Relaxed surfaces of N2Hf4PbCd3 (P-3m1)

Miller indices refer to the conventional cell with roughly a = 6.4 Å, c = 9.6 Å. A slab's termination, or an adsorbate's site, needn't be the most stable one. Unless it was free, the lattice is the bulk crystal's, which may come from another functional.

A (0001) slab (6 Cd, 8 Hf, 4 N and 2 Pb atoms), relaxed in RPBE:
20
Lattice="6.5698 0 0 -3.2849 5.6896 0 0 0 22.6818" pbc="T T F"
Pb 3.285 1.897 7.382
Cd 0 1.945 7.641
Cd -1.6 4.717 7.641
Cd 1.6 4.717 7.641
Hf 1.638 0.946 10.096
Hf 4.932 0.946 10.096
Hf 0 3.793 10.104
Hf 3.285 3.799 10.096
N 0 0 11.341
N 3.285 0 11.341
N -1.642 2.845 11.341
N 1.642 2.845 11.341
Hf 0 1.891 12.586
Hf 3.285 1.897 12.578
Hf -1.647 4.744 12.586
Hf 1.647 4.744 12.586
Cd 1.685 0.973 15.041
Cd 4.885 0.973 15.041
Cd 3.285 3.744 15.041
Pb 0 3.793 15.3

A (0001) slab with O added as an adsorbate (6 Cd, 8 Hf, 4 N, 1 O and 2 Pb atoms), relaxed in RPBE with the first 12 atoms held:
21
Lattice="6.5698 0 0 -3.2849 5.6896 0 0 0 22.6818" pbc="T T F"
Pb 3.285 1.897 6.132
Cd 0 1.945 6.391
Cd -1.6 4.717 6.391
Cd 1.6 4.717 6.391
Hf 1.638 0.946 8.846
Hf 4.932 0.946 8.846
Hf 3.285 3.799 8.846
Hf 0 3.793 8.854
N 0 0 10.091
N 3.285 0 10.091
N -1.642 2.845 10.091
N 1.642 2.845 10.091
Hf 0.001 1.895 11.332
Hf 3.286 1.896 11.296
Hf -1.643 4.742 11.333
Hf 1.644 4.741 11.332
Cd 1.628 0.935 13.823
Cd 4.96 0.93 13.819
Cd 3.289 3.812 13.823
Pb 0.004 3.791 13.915
O 3.298 1.889 14.884

A (0001) slab with O added as an adsorbate (6 Cd, 8 Hf, 4 N, 1 O and 2 Pb atoms), relaxed in RPBE with the first 12 atoms held:
21
Lattice="6.5698 0 0 -3.2849 5.6896 0 0 0 22.6818" pbc="T T F"
Pb 3.285 1.897 6.132
Cd 0 1.945 6.391
Cd -1.6 4.717 6.391
Cd 1.6 4.717 6.391
Hf 1.638 0.946 8.846
Hf 4.932 0.946 8.846
Hf 3.285 3.799 8.846
Hf 0 3.793 8.854
N 0 0 10.091
N 3.285 0 10.091
N -1.642 2.845 10.091
N 1.642 2.845 10.091
Hf -0.006 1.891 11.326
Hf 3.283 1.898 11.34
Hf -1.644 4.742 11.315
Hf 1.644 4.749 11.326
Cd 4.925 0.95 13.745
Cd 1.76 0.966 13.822
Cd 3.328 3.682 13.822
Pb 0.159 3.701 14.126
O -1.685 4.766 14.925
